Relaxed structures: P-31m Li2ZrF6(10-10) on R-3c Ga2O3(10-11)

2 cells of Li2ZrF6(10-10) on 2 of Ga2O3(10-11), with [1-210] along [1-210]; the film is strained by +1.9% and +1.6% in the plane and −0.9% along its normal. The learned potential PET-MAD placed the film on the substrate, for up to three pairs of terminations. DFT then relaxed up to 6 Å on each side of the interface, with the rest of the substrate held and the rest of the film rigid, and the same atoms of each slab alone.

The interface (60 F, 36 Ga, 20 Li, 54 O and 10 Zr atoms), relaxed in r2SCAN+rVV10:
180
Lattice="4.9855 0 0 0 9.3991 0 0 0 53.76" pbc="T T F"
O 1.039 4.528 7.393
O 3.531 9.228 7.393
Ga 2.547 3.928 8.137
Ga 0.054 8.627 8.137
O 3.785 2.564 8.245
O 1.293 7.264 8.245
Ga 2.792 0.969 8.601
Ga 0.299 5.668 8.601
O 0.962 0.725 8.884
O 3.454 5.424 8.884
O 1.707 3.15 9.7
O 4.2 7.849 9.7
Ga 0.027 2.318 9.799
Ga 2.52 7.018 9.799
O 3.581 0.952 10.364
O 1.088 5.652 10.364
Ga 2.489 4.293 10.947
Ga 4.981 8.993 10.947
O 4.247 3.575 11.139
O 1.755 8.275 11.139
O 0.776 1.322 11.606
O 3.269 6.022 11.606
Ga 2.5 0.604 11.962
Ga 0.008 5.304 11.962
O 1.485 3.942 12.482
O 3.978 8.642 12.482
Ga 0 2.582 12.856
Ga 2.493 7.282 12.856
O 3.249 1.837 13.232
O 0.756 6.537 13.232
O 4.229 4.328 13.67
O 1.736 9.028 13.67
Ga 2.493 3.583 14.046
Ga 0 8.283 14.046
O 0.98 2.238 14.479
O 3.473 6.938 14.479
Ga 2.493 0.894 14.911
Ga 0 5.593 14.911
O 4.229 0.149 15.287
O 1.736 4.848 15.287
O 3.249 2.64 15.726
O 0.756 7.339 15.726
Ga 0 1.895 16.101
Ga 2.493 6.594 16.101
O 1.513 0.55 16.534
O 4.005 5.249 16.534
Ga 2.493 3.905 16.966
Ga 0 8.604 16.966
O 0.756 3.159 17.342
O 3.249 7.859 17.342
O 4.229 0.951 17.781
O 1.736 5.65 17.781
Ga 2.493 0.206 18.156
Ga 0 4.905 18.156
O 3.473 3.561 18.589
O 0.98 8.26 18.589
Ga 0 2.216 19.021
Ga 2.493 6.915 19.021
O 1.736 1.471 19.397
O 4.229 6.17 19.397
O 0.756 3.962 19.836
O 3.249 8.661 19.836
Ga 2.486 3.206 20.203
Ga 0.007 7.93 20.235
O 4.006 1.862 20.625
O 1.487 6.571 20.605
Ga 2.507 0.501 21.096
Ga 4.965 5.216 21.067
O 3.248 4.463 21.437
O 0.787 9.175 21.477
O 1.77 2.217 21.909
O 4.188 6.962 21.914
Ga 0.018 1.528 22.207
Ga 2.458 6.176 22.18
O 1.001 4.827 22.636
O 3.591 0.198 22.716
Ga 2.531 3.479 23.176
Ga 4.948 8.162 23.261
O 1.594 7.298 23.441
O 4.274 2.767 23.48
O 3.303 5.161 24.003
O 0.975 0.395 24.109
Ga 0.097 4.519 24.293
Ga 2.785 0.13 24.437
O 1.483 3.187 24.716
O 3.682 7.901 24.821
Ga 2.361 6.482 24.961
Ga 0.292 1.82 25.147
O 3.655 1.191 25.622
O 0.745 5.706 25.587
F 4.686 3.679 26.558
F 1.386 1.582 26.784
Li 3.142 2.506 26.809
F 2.628 6.368 26.833
Li 3.929 7.805 26.818
F 0.579 8.578 26.834
Zr 0.946 5.131 27.663
F 2.459 3.822 27.909
F 4.575 6.506 28.134
F 2.768 8.733 28.187
F 4.328 1.492 28.313
Zr 0.997 0.336 28.407
F 0.122 3.997 29.173
F 1.838 6.176 29.259
Li 3.539 2.879 29.451
Li 3.427 7.289 29.482
F 1.905 1.699 29.551
F 0.133 8.503 29.674
F 4.367 1.591 30.947
Li 1.019 2.807 30.886
F 2.675 3.885 30.886
F 4.307 6.241 30.903
Li 1.002 7.24 30.862
F 2.627 8.559 30.897
Zr 3.498 0.355 32.306
F 1.861 1.564 32.306
F 0.148 3.842 32.306
Zr 3.498 5.054 32.306
F 1.861 6.264 32.306
F 0.148 8.542 32.306
F 4.314 1.557 33.714
Li 1.004 2.705 33.708
F 2.679 3.852 33.714
F 4.314 6.257 33.714
Li 1.004 7.405 33.708
F 2.679 8.551 33.714
F 1.82 1.553 35.105
Li 3.497 2.704 35.114
F 0.187 3.85 35.113
F 1.82 6.253 35.105
Li 3.497 7.404 35.114
F 0.187 8.55 35.113
Zr 1.005 0.355 36.518
F 4.354 1.564 36.517
F 2.64 3.842 36.518
Zr 1.005 5.054 36.518
F 4.354 6.264 36.517
F 2.64 8.542 36.518
F 1.821 1.557 37.925
Li 3.497 2.705 37.919
F 0.186 3.852 37.926
F 1.821 6.257 37.925
Li 3.497 7.405 37.919
F 0.186 8.551 37.926
F 4.313 1.553 39.316
Li 1.004 2.704 39.326
F 2.679 3.85 39.324
F 4.313 6.253 39.316
Li 1.004 7.404 39.326
F 2.679 8.55 39.324
Zr 3.498 0.355 40.729
F 1.861 1.564 40.728
F 0.148 3.842 40.729
Zr 3.498 5.054 40.729
F 1.861 6.264 40.728
F 0.148 8.542 40.729
F 4.321 1.564 42.131
Li 1.005 2.708 42.146
F 2.671 3.848 42.132
F 4.321 6.263 42.131
Li 1.005 7.407 42.146
F 2.671 8.547 42.132
Li 3.496 2.702 43.499
Li 3.496 7.402 43.499
F 1.827 1.55 43.558
F 0.179 3.86 43.559
F 1.827 6.249 43.558
F 0.179 8.559 43.559
Zr 1.003 0.355 44.987
F 4.393 1.612 44.966
F 2.597 3.797 44.969
Zr 1.003 5.054 44.987
F 4.393 6.312 44.966
F 2.597 8.497 44.969
Li 3.495 2.703 46.183
Li 3.495 7.403 46.183
F 1.993 1.443 46.355
F 0.011 3.966 46.352
F 1.993 6.142 46.355
F 0.011 8.665 46.352

The strained slab of P-31m Li2ZrF6(10-10) alone (60 F, 20 Li and 10 Zr atoms), relaxed in r2SCAN+rVV10:
90
Lattice="4.9855 0 0 0 9.3991 0 0 0 33.6" pbc="T T F"
F 1.994 1.436 6.969
F 0.023 3.965 6.969
F 1.994 6.136 6.969
F 0.023 8.665 6.969
Li 3.501 2.699 7.127
Li 3.501 7.399 7.127
Zr 1.009 0.35 8.337
Zr 1.009 5.05 8.337
F 4.401 1.612 8.354
F 2.603 3.789 8.354
F 4.401 6.311 8.354
F 2.603 8.488 8.354
F 1.835 1.544 9.765
Li 3.502 2.7 9.814
F 0.184 3.856 9.766
F 1.835 6.244 9.765
Li 3.502 7.399 9.814
F 0.184 8.556 9.766
F 4.328 1.556 11.187
Li 1.009 2.699 11.167
F 2.677 3.843 11.187
F 4.328 6.255 11.187
Li 1.009 7.399 11.167
F 2.677 8.542 11.187
Zr 3.503 0.349 12.588
F 1.867 1.558 12.587
F 0.153 3.837 12.588
Zr 3.503 5.048 12.588
F 1.867 6.258 12.587
F 0.153 8.536 12.588
F 4.32 1.552 13.995
Li 1.01 2.699 13.989
F 2.685 3.846 13.996
F 4.32 6.251 13.995
Li 1.01 7.399 13.989
F 2.685 8.546 13.996
F 1.826 1.547 15.387
Li 3.502 2.698 15.396
F 0.193 3.845 15.394
F 1.826 6.247 15.387
Li 3.502 7.398 15.396
F 0.193 8.544 15.394
Zr 1.011 0.349 16.799
F 4.359 1.558 16.798
F 2.646 3.837 16.799
Zr 1.011 5.048 16.799
F 4.359 6.258 16.798
F 2.646 8.536 16.799
F 1.827 1.552 18.206
Li 3.503 2.699 18.201
F 0.192 3.846 18.207
F 1.827 6.251 18.206
Li 3.503 7.399 18.201
F 0.192 8.546 18.207
F 4.319 1.547 19.598
Li 1.01 2.698 19.607
F 2.685 3.845 19.605
F 4.319 6.247 19.598
Li 1.01 7.398 19.607
F 2.685 8.544 19.605
Zr 3.503 0.349 21.01
F 1.867 1.558 21.009
F 0.153 3.837 21.01
Zr 3.503 5.048 21.01
F 1.867 6.258 21.009
F 0.153 8.536 21.01
F 4.327 1.558 22.412
Li 1.011 2.702 22.428
F 2.676 3.842 22.414
F 4.327 6.257 22.412
Li 1.011 7.401 22.428
F 2.676 8.541 22.414
F 1.833 1.544 23.839
Li 3.502 2.696 23.781
F 0.185 3.854 23.841
F 1.833 6.243 23.839
Li 3.502 7.396 23.781
F 0.185 8.553 23.841
F 4.399 1.606 25.248
F 4.399 6.306 25.248
Zr 1.009 0.349 25.268
F 2.603 3.791 25.25
Zr 1.009 5.049 25.268
F 2.603 8.491 25.25
Li 3.501 2.697 26.465
Li 3.501 7.397 26.465
F 1.999 1.437 26.636
F 0.016 3.96 26.634
F 1.999 6.137 26.636
F 0.016 8.659 26.634
